Relaxed structures: TaTe2H

One point defect at a time was put into TaTe2H: H vacancy; Te vacancy (site 1 of 2); H interstitial. The perfect cell has 28 atoms. Its lattice was held, and the atoms relaxed.

A neutral H vacancy in TaTe2H (R3m), 28-atom cell, spin-polarized, relaxed in r2SCAN+D3(BJ):
{"group": "R3", "cell": {"a": 9.501, "c": 21.991}, "sites": [["H", "9b", 0.0464, 0.8123, 0.9998], ["H", "9b", 0.1428, 0.4315, 0.3331], ["Ta", "3a", 0, 0, 0], ["Ta", "9b", 0.0472, 0.8097, 0.6667], ["Ta", "9b", 0.1334, 0.4166, 0], ["Te", "3a", 0, 0, 0.5789], ["Te", "3a", 0, 0, 0.7542], ["Te", "9b", 0.0469, 0.8125, 0.4182], ["Te", "9b", 0.0472, 0.8126, 0.2485], ["Te", "9b", 0.1469, 0.4286, 0.7551], ["Te", "9b", 0.147, 0.4284, 0.5781]]}

A neutral H vacancy in TaTe2H (R3m), 28-atom cell, spin-polarized, relaxed in rVV10:
{"group": "R3", "cell": {"a": 9.649, "c": 22.161}, "sites": [["H", "9b", 0.046, 0.8125, 0.9998], ["H", "9b", 0.143, 0.4318, 0.3331], ["Ta", "3a", 0, 0, 0], ["Ta", "9b", 0.0472, 0.8099, 0.6667], ["Ta", "9b", 0.1325, 0.4154, 0.0001], ["Te", "3a", 0, 0, 0.5779], ["Te", "3a", 0, 0, 0.7552], ["Te", "9b", 0.0469, 0.8127, 0.4188], ["Te", "9b", 0.0472, 0.8129, 0.2478], ["Te", "9b", 0.1471, 0.4285, 0.7561], ["Te", "9b", 0.1471, 0.4283, 0.577]]}

A neutral Te vacancy (site 1 of 2) in TaTe2H (R3m), 28-atom cell, relaxed in r2SCAN+D3(BJ):
27
Lattice="5.3864 1.0366 7.3305 -3.591 4.1465 7.3305 -1.7955 -5.1831 7.3305" pbc="T T T"
Te 0.03 -0.01 5.402
Ta 0.02 -2.08 7.343
H 1.818 -1.081 7.333
H -1.728 -1.03 7.331
Ta -1.767 1.001 7.33
Ta 1.831 1.092 7.275
Ta -3.521 4.115 7.318
H 0.197 2.168 7.403
Te -1.847 -3.141 9.203
Te 0.067 0.037 9.238
Te 3.604 0.072 9.204
Te -1.693 3.081 9.227
Te 0.028 -2.097 12.64
Te -3.559 -2.124 12.703
Te -1.779 1.037 12.721
Te 1.789 1.012 12.747
Te 3.602 -2.095 12.753
Te 0.033 4.168 12.759
Ta -1.773 -1.069 14.562
Ta 1.753 -1.105 14.606
H -3.563 -0.012 14.642
H -0.007 -0.259 14.745
Ta 0.008 2.082 14.663
H 1.832 3.083 14.675
H 0.607 -2.435 15.453
Te -1.749 0.964 16.556
Te 1.775 0.961 16.553

A neutral Te vacancy (site 1 of 2) in TaTe2H (R3m), 28-atom cell, relaxed in rVV10:
27
Lattice="5.4704 1.0528 7.3869 -3.647 4.2111 7.3869 -1.8235 -5.2639 7.3869" pbc="T T T"
Te 0.017 -0.006 5.42
Ta 1.846 1.104 7.33
Ta 0.014 -2.105 7.399
H 1.837 -1.087 7.388
H -1.76 -1.037 7.387
Ta -1.803 1.021 7.387
Ta -3.573 4.179 7.374
H 0.233 2.229 7.492
Te -1.88 -3.184 9.292
Te 0.06 0.042 9.331
Te 3.653 0.081 9.296
Te -1.719 3.131 9.321
Te 0.022 -2.127 12.713
Te -3.619 -2.16 12.777
Te 3.653 -2.126 12.835
Te 1.802 1.035 12.828
Te -1.808 1.061 12.803
Te 0.032 4.244 12.837
Ta -1.815 -1.082 14.67
Ta 1.775 -1.111 14.721
H -3.629 -0.01 14.754
Ta 0.001 2.131 14.777
H 1.858 3.139 14.791
H -0.017 -0.335 14.905
H 0.756 -2.556 15.524
Te -1.781 0.983 16.698
Te 1.79 0.982 16.7

A neutral H interstitial in TaTe2H (R3m), 28-atom cell, relaxed in r2SCAN+D3(BJ):
29
Lattice="5.3864 1.0366 7.3305 -3.591 4.1465 7.3305 -1.7955 -5.1831 7.3305" pbc="T T T"
Te -0.063 -0.009 5.396
Ta -0.049 -2.081 7.321
H -1.838 -1.053 7.319
Ta -1.855 1.028 7.319
Ta 1.724 1.027 7.326
Ta 5.332 1.004 7.326
H -0.061 2.064 7.338
H 1.689 -1.041 7.358
Te -1.854 -3.138 9.248
Te 1.592 -3.185 9.315
Te -3.507 -0.074 9.311
Te -0.063 -0.01 9.258
Te 3.522 0.014 9.251
Te -1.857 3.09 9.263
Te -3.646 -2.086 12.729
Te -0.063 -2.08 12.739
Te 3.528 -2.092 12.741
Te -1.849 1.021 12.734
Te 1.724 1.025 12.744
Te -0.067 4.13 12.744
H 1.721 -3.108 14.662
Ta -1.859 -1.05 14.665
Ta 1.727 -1.051 14.662
H -3.655 -0.029 14.651
H -0.064 -0.024 14.725
Ta -0.076 2.023 14.667
H 1.788 3.109 14.689
H -0.064 1.556 16.428
Te -0.063 -2.089 16.598

A neutral H interstitial in TaTe2H (R3m), 28-atom cell, relaxed in rVV10:
29
Lattice="5.4704 1.0528 7.3869 -3.647 4.2111 7.3869 -1.8235 -5.2639 7.3869" pbc="T T T"
Te -0.065 -0.009 5.415
Ta -0.05 -2.114 7.378
H -1.866 -1.069 7.377
H 1.721 -1.062 7.411
Ta -1.882 1.046 7.376
Ta 1.75 1.045 7.379
Ta 5.418 1.021 7.382
H -0.062 2.097 7.396
Te -1.885 -3.188 9.343
Te 3.576 0.013 9.335
Te 1.611 -3.232 9.414
Te -3.556 -0.075 9.406
Te -0.06 -0.009 9.352
Te -1.886 3.139 9.359
Te -3.702 -2.118 12.806
Te -0.066 -2.109 12.817
Te 3.583 -2.126 12.82
Te -1.883 1.037 12.808
Te 1.751 1.041 12.825
Te -0.066 4.197 12.821
H 1.748 -3.154 14.774
Ta -1.89 -1.063 14.779
Ta 1.755 -1.069 14.775
H -3.711 -0.028 14.766
H -0.07 -0.019 14.837
Ta -0.087 2.054 14.774
H 1.825 3.161 14.801
H -0.061 1.555 16.555
Te -0.065 -2.12 16.746
